Relaxed structures from a DFT study of W on Mo's site at the 1/2⟨111⟩ 71° mixed dislocation in Mo (Im-3m)

They can include metastable forms and reference structures, such as a clean host or a free molecule. Learned potentials proposed many of the starting structures, and made any amorphous part.

The defect in the dipole's cell (Mo608W), relaxed in PBEsol with the first 423 atoms held:
609
Lattice="37.2058 0 -0.4518 1.2365 31.0146 0.4354 0 0 8.1315" pbc="T T T"
Mo 25.064 1.937 -0.149
Mo 32.927 1.933 -0.083
Mo 28.993 4.07 -0.117
Mo 36.82 4.25 -0.085
Mo 21.181 4.267 -0.144
Mo 25.13 6.333 -0.12
Mo 32.86 6.316 -0.112
Mo 17.371 6.608 -0.111
Mo 28.992 8.49 -0.117
Mo 36.648 8.634 -0.127
Mo 21.357 8.67 -0.1
Mo 32.789 10.741 -0.128
Mo 25.204 10.775 -0.101
Mo 28.992 12.929 -0.115
Mo 21.506 13.174 -0.055
Mo 25.257 15.262 -0.067
Mo 13.905 9.036 0.001
Mo 17.725 11.089 -0.047
Mo 14.124 13.567 0.037
Mo 17.855 15.637 0.018
Mo 21.602 17.72 0.013
Mo 25.364 19.785 -0.009
Mo 10.41 11.468 0.111
Mo 10.399 15.875 0.106
Mo 21.81 22.249 0.071
Mo 22.092 26.64 0.133
Mo 6.924 9.01 0.228
Mo 6.688 13.537 0.182
Mo 26.207 28.594 0.22
Mo 22.271 30.952 0.219
Mo 3.434 6.584 0.337
Mo 3.089 11.046 0.273
Mo 3.693 2.279 0.429
Mo 7.634 4.643 0.438
Mo 7.77 0.3 0.521
Mo 15.705 0.194 0.643
Mo 11.747 2.535 0.604
Mo 19.779 2.158 0.719
Mo 15.888 4.507 0.737
Mo 11.963 6.821 0.708
Mo 27.685 1.873 0.775
Mo 35.569 2.031 0.842
Mo 31.592 4.093 0.797
Mo 23.794 4.17 0.767
Mo 27.705 6.286 0.785
Mo 35.445 6.386 0.794
Mo 19.969 6.503 0.786
Mo 31.546 8.502 0.784
Mo 23.896 8.584 0.795
Mo 16.336 8.886 0.841
Mo 27.727 10.72 0.792
Mo 35.31 10.815 0.764
Mo 20.198 10.967 0.831
Mo 23.987 13.062 0.827
Mo 27.742 15.172 0.808
Mo 16.582 13.432 0.902
Mo 20.321 15.509 0.894
Mo 24.059 17.587 0.887
Mo 24.305 22.133 0.948
Mo 9.275 9.206 1.041
Mo 12.848 11.391 0.952
Mo 9.16 13.642 1.036
Mo 12.898 15.846 0.98
Mo 16.654 17.957 0.961
Mo 9.136 18.08 1.014
Mo 20.443 20.052 0.958
Mo 12.914 20.298 0.997
Mo 16.745 22.435 0.993
Mo 20.672 24.516 1.003
Mo 12.935 24.733 1.003
Mo 16.847 26.849 1.021
Mo 9.049 26.926 0.991
Mo 12.955 29.146 1.013
Mo 5.542 11.198 1.137
Mo 24.753 26.512 1.052
Mo 20.862 28.861 1.069
Mo 24.936 30.825 1.146
Mo 6.079 6.699 1.244
Mo 1.978 8.735 1.219
Mo 2.253 4.361 1.279
Mo 6.379 2.417 1.367
Mo 10.411 0.344 1.469
Mo 10.405 4.759 1.465
Mo 18.37 0.067 1.57
Mo 22.428 2.039 1.639
Mo 14.434 2.425 1.569
Mo 30.302 1.872 1.702
Mo 26.396 4.1 1.68
Mo 34.199 4.157 1.712
Mo 18.549 4.379 1.656
Mo 30.28 6.28 1.691
Mo 22.553 6.41 1.687
Mo 14.726 6.717 1.691
Mo 26.442 8.519 1.693
Mo 34.1 8.553 1.686
Mo 18.83 8.77 1.719
Mo 30.258 10.707 1.687
Mo 22.694 10.862 1.719
Mo 26.483 12.975 1.71
Mo 15.277 11.234 1.798
Mo 19.039 13.299 1.776
Mo 22.786 15.382 1.77
Mo 19.135 17.845 1.843
Mo 22.916 19.93 1.836
Mo 11.562 9.219 1.891
Mo 11.65 13.653 1.893
Mo 7.902 15.827 1.942
Mo 15.384 15.757 1.855
Mo 11.649 18.09 1.903
Mo 15.437 20.244 1.889
Mo 19.283 22.349 1.888
Mo 11.648 22.529 1.905
Mo 23.269 24.411 1.9
Mo 15.511 24.686 1.909
Mo 19.46 26.752 1.932
Mo 11.648 26.949 1.905
Mo 7.714 29.086 1.871
Mo 15.577 29.082 1.937
Mo 7.973 11.368 1.982
Mo 23.527 28.731 1.992
Mo 0.83 6.478 2.149
Mo 4.482 8.855 2.097
Mo 0.609 10.919 2.105
Mo 27.591 30.718 2.084
Mo 1.02 2.149 2.216
Mo 4.919 4.491 2.198
Mo 8.834 6.815 2.218
Mo 5.109 0.192 2.293
Mo 9.07 2.532 2.331
Mo 13.05 0.301 2.416
Mo 17.114 2.289 2.507
Mo 13.177 4.653 2.495
Mo 25.064 1.937 2.562
Mo 32.927 1.933 2.628
Mo 28.993 4.07 2.593
Mo 36.82 4.25 2.625
Mo 21.181 4.267 2.567
Mo 25.13 6.333 2.59
Mo 32.86 6.316 2.599
Mo 17.371 6.608 2.6
Mo 28.992 8.49 2.594
Mo 36.648 8.634 2.584
Mo 21.357 8.67 2.61
Mo 32.789 10.741 2.583
Mo 25.204 10.775 2.61
Mo 28.992 12.929 2.596
Mo 25.257 15.262 2.644
Mo 13.905 9.036 2.712
Mo 17.725 11.089 2.663
Mo 21.506 13.174 2.656
Mo 14.124 13.567 2.748
Mo 17.855 15.637 2.729
Mo 21.602 17.72 2.723
Mo 25.364 19.785 2.702
Mo 10.41 11.467 2.822
Mo 10.399 15.875 2.816
Mo 14.158 18.044 2.789
Mo 17.947 20.157 2.78
Mo 10.383 20.311 2.812
Mo 21.81 22.249 2.781
Mo 14.199 22.5 2.805
Mo 18.088 24.609 2.811
Mo 10.36 24.739 2.807
Mo 22.092 26.64 2.843
Mo 14.244 26.919 2.819
Mo 10.339 29.147 2.796
Mo 6.924 9.01 2.939
Mo 6.688 13.537 2.893
Mo 26.207 28.594 2.931
Mo 18.212 28.98 2.86
Mo 22.271 30.952 2.93
Mo 3.434 6.584 3.047
Mo 3.089 11.046 2.983
Mo 3.693 2.279 3.139
Mo 7.634 4.643 3.148
Mo 7.77 0.3 3.232
Mo 11.747 2.535 3.315
Mo 15.705 0.194 3.353
Mo 19.779 2.158 3.43
Mo 15.888 4.507 3.448
Mo 11.963 6.821 3.419
Mo 27.685 1.873 3.485
Mo 31.592 4.093 3.508
Mo 23.794 4.17 3.477
Mo 27.705 6.286 3.495
Mo 35.445 6.386 3.505
Mo 19.969 6.503 3.497
Mo 31.546 8.502 3.495
Mo 23.896 8.584 3.505
Mo 27.727 10.72 3.502
Mo 35.31 10.815 3.475
Mo 20.198 10.967 3.542
Mo 23.987 13.062 3.537
Mo 27.742 15.172 3.518
Mo 35.569 2.031 3.553
Mo 16.336 8.886 3.552
Mo 16.582 13.432 3.612
Mo 20.321 15.509 3.605
Mo 24.059 17.587 3.598
Mo 12.848 11.391 3.662
Mo 9.16 13.642 3.746
Mo 12.898 15.846 3.691
Mo 16.654 17.957 3.672
Mo 9.136 18.08 3.725
Mo 20.443 20.052 3.668
Mo 12.914 20.298 3.707
Mo 24.305 22.133 3.658
Mo 16.745 22.435 3.704
Mo 20.672 24.516 3.713
Mo 12.935 24.733 3.714
Mo 16.847 26.849 3.732
Mo 9.049 26.926 3.701
Mo 12.955 29.146 3.724
Mo 9.274 9.205 3.752
Mo 5.542 11.198 3.848
Mo 24.753 26.512 3.762
Mo 20.862 28.861 3.78
Mo 1.978 8.735 3.929
Mo 24.936 30.825 3.857
Mo 2.253 4.361 3.99
Mo 6.079 6.699 3.954
Mo 6.379 2.417 4.078
Mo 10.411 0.344 4.179
Mo 10.405 4.759 4.176
Mo 18.37 0.067 4.28
Mo 22.428 2.039 4.349
Mo 14.434 2.425 4.279
Mo 30.302 1.872 4.413
Mo 26.396 4.1 4.39
Mo 34.199 4.157 4.423
Mo 18.549 4.379 4.367
Mo 30.28 6.28 4.402
Mo 22.553 6.41 4.398
Mo 14.726 6.717 4.402
Mo 26.442 8.519 4.404
Mo 34.1 8.553 4.396
Mo 18.83 8.77 4.429
Mo 30.258 10.707 4.397
Mo 22.694 10.862 4.429
Mo 26.483 12.975 4.42
Mo 15.277 11.234 4.509
Mo 19.039 13.299 4.487
Mo 22.786 15.382 4.48
Mo 22.916 19.93 4.547
Mo 11.562 9.219 4.602
Mo 11.65 13.653 4.603
Mo 15.384 15.757 4.565
Mo 19.135 17.845 4.553
Mo 11.649 18.09 4.613
Mo 15.437 20.244 4.6
Mo 19.283 22.349 4.599
Mo 11.648 22.529 4.616
Mo 23.269 24.411 4.61
Mo 15.511 24.686 4.619
Mo 19.46 26.752 4.642
Mo 11.648 26.949 4.616
Mo 7.714 29.086 4.581
Mo 15.577 29.082 4.647
Mo 7.973 11.368 4.693
Mo 7.902 15.827 4.653
Mo 23.527 28.731 4.703
Mo 4.482 8.855 4.808
Mo 0.609 10.919 4.816
Mo 27.591 30.718 4.794
Mo 1.02 2.149 4.926
Mo 4.919 4.491 4.909
Mo 0.83 6.478 4.86
Mo 8.834 6.815 4.928
Mo 5.109 0.192 5.004
Mo 9.07 2.532 5.041
Mo 13.05 0.301 5.126
Mo 17.114 2.289 5.218
Mo 13.177 4.653 5.205
Mo 25.064 1.937 5.272
Mo 32.927 1.933 5.338
Mo 28.993 4.07 5.304
Mo 36.82 4.25 5.336
Mo 21.181 4.267 5.277
Mo 25.13 6.333 5.301
Mo 32.86 6.316 5.309
Mo 17.371 6.608 5.31
Mo 28.992 8.49 5.304
Mo 36.648 8.634 5.294
Mo 21.357 8.67 5.321
Mo 32.788 10.741 5.293
Mo 25.204 10.775 5.32
Mo 28.992 12.929 5.307
Mo 13.905 9.036 5.422
Mo 17.725 11.089 5.374
Mo 21.506 13.174 5.366
Mo 25.257 15.262 5.354
Mo 17.855 15.637 5.439
Mo 21.602 17.721 5.434
Mo 25.364 19.785 5.412
Mo 10.41 11.467 5.532
Mo 14.124 13.567 5.459
Mo 10.399 15.875 5.527
Mo 14.158 18.044 5.5
Mo 17.947 20.157 5.49
Mo 10.383 20.311 5.522
Mo 21.81 22.249 5.492
Mo 14.199 22.5 5.516
Mo 18.088 24.609 5.522
Mo 10.36 24.739 5.518
Mo 14.244 26.919 5.529
Mo 10.339 29.147 5.507
Mo 6.924 9.01 5.649
Mo 6.688 13.537 5.603
Mo 22.092 26.64 5.554
Mo 26.207 28.594 5.641
Mo 18.212 28.98 5.57
Mo 22.271 30.952 5.64
Mo 3.089 11.046 5.694
Mo 3.693 2.279 5.85
Mo 3.434 6.584 5.758
Mo 7.77 0.3 5.942
Mo 7.634 4.642 5.859
Mo 11.747 2.535 6.025
Mo 15.705 0.194 6.064
Mo 19.779 2.158 6.14
Mo 11.963 6.821 6.129
Mo 27.685 1.873 6.196
Mo 31.592 4.093 6.218
Mo 23.794 4.17 6.188
Mo 15.888 4.507 6.158
Mo 27.705 6.286 6.206
Mo 35.445 6.386 6.215
Mo 19.969 6.503 6.207
Mo 31.546 8.502 6.205
Mo 23.896 8.584 6.216
Mo 27.727 10.72 6.213
Mo 35.31 10.815 6.185
Mo 23.987 13.062 6.248
Mo 27.742 15.172 6.229
Mo 35.569 2.031 6.263
Mo 16.336 8.886 6.262
Mo 20.198 10.967 6.252
Mo 16.582 13.432 6.323
Mo 20.321 15.509 6.315
Mo 24.059 17.587 6.308
Mo 12.848 11.39 6.373
Mo 12.898 15.846 6.401
Mo 16.654 17.957 6.382
Mo 9.136 18.08 6.435
Mo 20.443 20.052 6.379
Mo 12.914 20.298 6.418
Mo 24.305 22.133 6.369
Mo 16.745 22.435 6.415
Mo 20.672 24.516 6.424
Mo 12.935 24.733 6.424
Mo 16.847 26.849 6.442
Mo 9.049 26.926 6.412
Mo 12.955 29.146 6.434
Mo 9.274 9.206 6.463
Mo 9.16 13.642 6.457
Mo 24.753 26.512 6.473
Mo 20.862 28.861 6.49
Mo 1.978 8.735 6.64
Mo 5.542 11.198 6.558
Mo 24.936 30.826 6.567
Mo 2.253 4.361 6.7
Mo 6.079 6.699 6.665
Mo 6.379 2.417 6.789
Mo 10.411 0.344 6.89
Mo 10.405 4.758 6.887
Mo 18.37 0.067 6.991
Mo 14.434 2.425 6.99
Mo 30.302 1.872 7.124
Mo 22.428 2.039 7.06
Mo 26.396 4.1 7.101
Mo 34.199 4.157 7.134
Mo 18.549 4.379 7.078
Mo 30.28 6.28 7.113
Mo 22.553 6.41 7.109
Mo 14.726 6.717 7.113
Mo 26.442 8.519 7.115
Mo 34.1 8.553 7.107
Mo 18.83 8.77 7.14
Mo 30.258 10.707 7.108
Mo 22.694 10.862 7.14
Mo 26.483 12.975 7.131
Mo 15.277 11.234 7.22
Mo 19.039 13.299 7.198
Mo 22.786 15.382 7.191
Mo 11.562 9.219 7.313
Mo 11.65 13.653 7.314
Mo 15.384 15.757 7.276
Mo 19.135 17.845 7.264
Mo 11.649 18.09 7.324
Mo 22.916 19.93 7.257
Mo 15.437 20.244 7.311
Mo 19.283 22.349 7.31
Mo 11.648 22.529 7.327
Mo 23.269 24.411 7.32
Mo 15.511 24.686 7.33
Mo 11.648 26.949 7.327
Mo 7.714 29.086 7.292
Mo 7.973 11.368 7.404
Mo 7.902 15.827 7.364
Mo 19.46 26.752 7.353
Mo 23.527 28.731 7.413
Mo 15.577 29.082 7.358
Mo 4.482 8.855 7.519
Mo 0.609 10.919 7.527
Mo 27.591 30.718 7.504
Mo 1.02 2.149 7.637
Mo 4.919 4.491 7.62
Mo 0.83 6.478 7.571
Mo 8.834 6.815 7.639
Mo 5.109 0.192 7.715
Mo 13.05 0.301 7.837
Mo 9.07 2.532 7.752
Mo 17.114 2.289 7.929
Mo 13.177 4.653 7.916
Mo 14.158 18.044 8.211
Mo 17.947 20.157 8.201
Mo 10.383 20.311 8.233
Mo 14.199 22.5 8.227
Mo 18.088 24.609 8.233
Mo 10.36 24.739 8.229
Mo 14.244 26.919 8.24
Mo 10.339 29.147 8.218
Mo 18.212 28.98 8.281
Mo 36.503 13.111 -0.17
Mo 32.738 15.192 -0.154
Mo 25.914 24.301 0.098
Mo 2.95 15.581 0.201
Mo 30.237 26.257 0.324
Mo 30.23 30.675 0.32
Mo 34.262 28.602 0.422
Mo 38.205 30.953 0.424
Mo 34.568 24.318 0.546
Mo 35.222 15.301 0.719
Mo 35.097 19.82 0.652
Mo 31.366 21.813 0.747
Mo 31.505 12.938 0.774
Mo 31.48 17.376 0.753
Mo 27.792 19.628 0.838
Mo 5.073 28.987 0.947
Mo 5.332 20.203 1.025
Mo 1.462 22.283 1.025
Mo 9.095 22.516 1.004
Mo 5.197 24.632 0.995
Mo 1.183 26.658 0.962
Mo 5.419 15.718 1.07
Mo 1.665 17.776 1.083
Mo 28.674 24.197 1.081
Mo 1.771 13.243 1.159
Mo 28.895 28.483 1.185
Mo 32.871 30.719 1.268
Mo 2.436 0.066 1.365
Mo 33.009 26.376 1.352
Mo 36.949 28.741 1.361
Mo 37.552 19.973 1.517
Mo 37.209 24.435 1.453
Mo 37.691 15.438 1.589
Mo 33.952 17.482 1.607
Mo 33.717 22.009 1.559
Mo 34.012 13.005 1.66
Mo 30.241 15.144 1.683
Mo 30.23 19.551 1.677
Mo 26.517 17.451 1.751
Mo 26.735 21.982 1.788
Mo 7.853 20.277 1.917
Mo 3.996 22.384 1.917
Mo 7.781 24.702 1.9
Mo 3.822 26.769 1.874
Mo 4.231 13.387 2.03
Mo 4.138 17.908 1.96
Mo 27.464 26.365 2.005
Mo 31.571 28.486 2.169
Mo 35.532 30.827 2.206
Mo 31.814 24.202 2.284
Mo 35.723 26.528 2.302
Mo 36.16 22.163 2.405
Mo 36.503 13.111 2.54
Mo 36.41 17.632 2.47
Mo 32.667 19.65 2.517
Mo 32.738 15.192 2.557
Mo 28.991 17.364 2.607
Mo 29.078 21.799 2.609
Mo 2.415 28.87 2.736
Mo 6.63 18.014 2.84
Mo 2.827 20.099 2.847
Mo 6.542 22.465 2.814
Mo 25.914 24.301 2.808
Mo 2.607 24.541 2.803
Mo 6.442 26.862 2.787
Mo 2.95 15.581 2.911
Mo 30.237 26.257 3.034
Mo 30.23 30.674 3.031
Mo 34.262 28.601 3.132
Mo 38.205 30.953 3.135
Mo 34.564 24.32 3.258
Mo 35.222 15.301 3.429
Mo 35.097 19.82 3.363
Mo 31.504 12.939 3.485
Mo 31.48 17.376 3.463
Mo 27.792 19.627 3.548
Mo 31.365 21.813 3.457
Mo 5.332 20.203 3.736
Mo 1.459 22.283 3.735
Mo 9.095 22.516 3.715
Mo 5.197 24.632 3.706
Mo 1.183 26.658 3.672
Mo 5.073 28.987 3.657
Mo 5.419 15.718 3.781
Mo 1.664 17.777 3.793
Mo 28.675 24.197 3.791
Mo 1.771 13.242 3.869
Mo 28.895 28.483 3.895
Mo 32.871 30.719 3.978
Mo 2.436 0.066 4.076
Mo 33.01 26.376 4.063
Mo 36.949 28.74 4.071
Mo 37.552 19.972 4.227
Mo 37.209 24.436 4.162
Mo 37.691 15.438 4.299
Mo 33.952 17.483 4.318
Mo 33.714 22.009 4.269
Mo 34.011 13.005 4.37
Mo 30.241 15.144 4.393
Mo 30.23 19.551 4.388
Mo 26.517 17.451 4.462
Mo 26.734 21.982 4.498
Mo 7.853 20.277 4.627
Mo 3.994 22.384 4.628
Mo 7.781 24.702 4.611
Mo 3.822 26.769 4.585
Mo 4.231 13.387 4.741
Mo 4.138 17.908 4.67
Mo 27.464 26.365 4.716
Mo 31.572 28.486 4.879
Mo 35.532 30.827 4.917
Mo 31.813 24.202 4.994
Mo 35.724 26.529 5.012
Mo 36.159 22.164 5.113
Mo 36.41 17.632 5.18
Mo 32.667 19.65 5.227
Mo 36.503 13.111 5.251
Mo 32.738 15.192 5.267
Mo 28.991 17.364 5.317
Mo 29.074 21.799 5.319
Mo 2.416 28.871 5.446
Mo 6.542 22.465 5.525
Mo 25.914 24.301 5.519
Mo 2.606 24.541 5.514
Mo 6.442 26.862 5.497
Mo 2.95 15.581 5.621
Mo 6.629 18.014 5.55
Mo 2.827 20.099 5.558
Mo 30.237 26.257 5.745
Mo 30.231 30.675 5.741
Mo 34.262 28.602 5.843
Mo 38.205 30.953 5.845
Mo 34.566 24.318 5.968
Mo 35.222 15.301 6.14
Mo 35.098 19.822 6.073
Mo 31.505 12.939 6.195
Mo 31.48 17.376 6.174
Mo 31.359 21.813 6.166
Mo 27.792 19.627 6.259
Mo 5.332 20.204 6.446
Mo 1.458 22.283 6.445
Mo 9.095 22.516 6.425
Mo 5.197 24.632 6.416
Mo 1.184 26.659 6.382
Mo 5.073 28.987 6.368
Mo 5.419 15.718 6.491
Mo 1.665 17.776 6.503
Mo 28.676 24.197 6.502
Mo 1.771 13.242 6.58
Mo 28.895 28.482 6.606
Mo 32.871 30.719 6.689
Mo 2.436 0.067 6.786
Mo 33.01 26.375 6.773
Mo 36.949 28.741 6.782
Mo 37.552 19.972 6.938
Mo 37.211 24.438 6.872
Mo 37.691 15.438 7.01
Mo 33.952 17.482 7.028
Mo 33.708 22.008 6.977
Mo 34.011 13.005 7.081
Mo 30.241 15.144 7.104
Mo 30.229 19.551 7.098
Mo 26.517 17.451 7.172
Mo 26.735 21.982 7.209
Mo 7.853 20.277 7.338
Mo 3.995 22.384 7.338
Mo 7.781 24.702 7.322
Mo 3.822 26.769 7.295
Mo 4.138 17.908 7.38
Mo 27.464 26.365 7.426
Mo 4.231 13.387 7.451
Mo 31.572 28.486 7.59
Mo 35.532 30.826 7.627
Mo 31.813 24.202 7.704
Mo 35.723 26.53 7.723
W 36.16 22.163 7.826
Mo 36.41 17.631 7.89
Mo 32.665 19.649 7.937
Mo 28.991 17.365 8.028
Mo 29.077 21.799 8.031
Mo 6.542 22.465 8.235
Mo 2.608 24.542 8.224
Mo 6.442 26.862 8.208
Mo 2.415 28.87 8.157
Mo 6.629 18.014 8.261
Mo 2.829 20.099 8.268
